Relaxed crystal structures

AlP (F-43m), relaxed in HSE06+D3:
{"group": "F-43m", "cell": {"a": 5.421}, "sites": [["Al", "4a", 0, 0, 0], ["P", "4c", 0.25, 0.25, 0.25]]}
